Relaxed surfaces of SmPdP (P63/mmc)

Miller indices refer to the conventional cell with roughly a = 4.2 Å, c = 7.7 Å. A slab's termination, or an adsorbate's site, needn't be the most stable one. Unless it was free, the lattice is the bulk crystal's, which may come from another functional.

A (10-12) slab (6 P, 6 Pd and 6 Sm atoms), relaxed in RPBE:
18
Lattice="4.2275 0 0 0 10.7475 0 0 0 21.7133" pbc="T T F"
Pd 0 8.655 7.745
P 2.114 3.612 7.944
Sm 0 5.565 8.208
Sm 2.114 0.34 8.443
Pd 0 2.518 8.568
P 2.114 8.149 8.579
Pd 2.114 6.371 10.27
P 0 0.958 10.461
Sm 2.114 3.265 10.857
Sm 0 8.638 10.857
P 0 5.571 11.252
Pd 2.114 0.158 11.443
Pd 0 4.012 13.146
P 2.114 9.128 13.134
Sm 2.114 6.189 13.27
Sm 0 0.964 13.505
P 2.114 2.917 13.769
Pd 0 8.622 13.969

A (10-12) slab with C added as an adsorbate (1 C, 12 P, 12 Pd and 12 Sm atoms), relaxed in RPBE with the first 20 atoms held:
37
Lattice="8.455 0 0 0 10.7475 0 0 0 21.7133" pbc="T T F"
Pd 0 8.655 6.495
Pd 4.228 8.655 6.495
P 2.114 3.612 6.694
P 6.341 3.612 6.694
Sm 0 5.565 6.958
Sm 4.228 5.565 6.958
Sm 2.114 0.34 7.193
Sm 6.341 0.34 7.193
Pd 0 2.518 7.318
Pd 4.228 2.518 7.318
P 2.114 8.149 7.329
P 6.341 8.149 7.329
Pd 2.114 6.371 9.02
Pd 6.341 6.371 9.02
P 0 0.958 9.211
P 4.228 0.958 9.211
Sm 2.114 3.265 9.607
Sm 6.341 3.265 9.607
Sm 0 8.638 9.607
Sm 4.228 8.638 9.607
P 4.235 5.556 9.999
P 8.447 5.556 9.999
Pd 6.341 0.128 10.168
Pd 2.114 0.257 10.259
P 2.114 9.097 11.629
Pd 4.239 3.974 11.892
Pd 8.444 3.974 11.892
P 6.342 9.202 11.98
Sm 2.114 6.114 12.051
Sm 6.341 6.202 12.054
Sm 4.305 0.937 12.301
Sm 8.377 0.937 12.301
P 2.114 2.826 12.484
P 6.341 2.928 12.548
Pd 0.031 8.543 12.809
Pd 4.198 8.543 12.809
C 2.114 8.275 13.236

A (10-12) slab with C added as an adsorbate (1 C, 12 P, 12 Pd and 12 Sm atoms), relaxed in RPBE with the first 20 atoms held:
37
Lattice="8.455 0 0 0 10.7475 0 0 0 21.7133" pbc="T T F"
Pd 0 8.655 6.495
Pd 4.228 8.655 6.495
P 2.114 3.612 6.694
P 6.341 3.612 6.694
Sm 0 5.565 6.958
Sm 4.228 5.565 6.958
Sm 2.114 0.34 7.193
Sm 6.341 0.34 7.193
Pd 0 2.518 7.318
Pd 4.228 2.518 7.318
P 2.114 8.149 7.329
P 6.341 8.149 7.329
Pd 2.114 6.371 9.02
Pd 6.341 6.371 9.02
P 0 0.958 9.211
P 4.228 0.958 9.211
Sm 2.114 3.265 9.607
Sm 6.341 3.265 9.607
Sm 0 8.638 9.607
Sm 4.228 8.638 9.607
P 4.229 5.549 9.992
P 8.454 5.549 9.992
Pd 2.114 0.111 10.145
Pd 6.341 0.255 10.257
P 6.341 9.053 11.753
C 6.341 1.816 11.906
P 2.114 9.166 11.914
Pd 0.023 4.105 11.972
Pd 4.204 4.105 11.972
Sm 2.114 6.251 12.029
Sm 6.341 6.277 12.015
Sm 0.112 0.974 12.263
Sm 4.116 0.974 12.263
P 2.114 3.019 12.527
P 6.341 3.371 12.712
Pd 4.252 8.676 12.713
Pd 8.431 8.676 12.713

A (10-12) slab (12 P, 12 Pd and 12 Sm atoms), relaxed in RPBE with the first 20 atoms held:
36
Lattice="8.455 0 0 0 10.7475 0 0 0 21.7133" pbc="T T F"
Pd 0 8.655 6.495
Pd 4.228 8.655 6.495
P 2.114 3.612 6.694
P 6.341 3.612 6.694
Sm 0 5.565 6.958
Sm 4.228 5.565 6.958
Sm 2.114 0.34 7.193
Sm 6.341 0.34 7.193
Pd 0 2.518 7.318
Pd 4.228 2.518 7.318
P 2.114 8.149 7.329
P 6.341 8.149 7.329
Pd 2.114 6.371 9.02
Pd 6.341 6.371 9.02
P 0 0.958 9.211
P 4.228 0.958 9.211
Sm 2.114 3.265 9.607
Sm 6.341 3.265 9.607
Sm 0 8.638 9.607
Sm 4.228 8.638 9.607
P 0 5.57 10
P 4.227 5.57 10
Pd 2.114 0.161 10.195
Pd 6.341 0.161 10.195
Pd 0 4.014 11.901
Pd 4.227 4.014 11.901
P 2.114 9.134 11.881
P 6.341 9.132 11.88
Sm 2.114 6.185 12.023
Sm 6.341 6.183 12.023
Sm 0 0.969 12.259
Sm 4.228 0.969 12.259
P 2.114 2.923 12.52
P 6.341 2.924 12.521
Pd 0 8.62 12.723
Pd 4.228 8.62 12.723

A (10-12) slab with O added as an adsorbate (1 O, 12 P, 12 Pd and 12 Sm atoms), relaxed in RPBE with the first 20 atoms held:
37
Lattice="8.455 0 0 0 10.7475 0 0 0 21.7133" pbc="T T F"
Pd 0 8.655 6.495
Pd 4.228 8.655 6.495
P 2.114 3.612 6.694
P 6.341 3.612 6.694
Sm 0 5.565 6.958
Sm 4.228 5.565 6.958
Sm 2.114 0.34 7.193
Sm 6.341 0.34 7.193
Pd 0 2.518 7.318
Pd 4.228 2.518 7.318
P 2.114 8.149 7.329
P 6.341 8.149 7.329
Pd 2.114 6.371 9.02
Pd 6.341 6.371 9.02
P 0 0.958 9.211
P 4.228 0.958 9.211
Sm 2.114 3.265 9.607
Sm 6.341 3.265 9.607
Sm 0 8.638 9.607
Sm 4.228 8.638 9.607
P 0 5.523 9.972
P 4.227 5.535 9.958
Pd 2.11 0.182 10.167
Pd 6.345 0.182 10.167
Pd 4.227 3.849 11.816
Pd 0 4.04 11.899
P 2.136 9.2 11.867
P 6.319 9.2 11.867
Sm 2.351 6.203 12.237
Sm 6.103 6.203 12.237
Sm 4.227 0.878 12.262
Sm 0 0.961 12.274
P 2.085 2.882 12.479
P 6.37 2.882 12.479
Pd 0 8.654 12.669
Pd 4.227 8.661 12.786
O 4.227 6.352 13.317
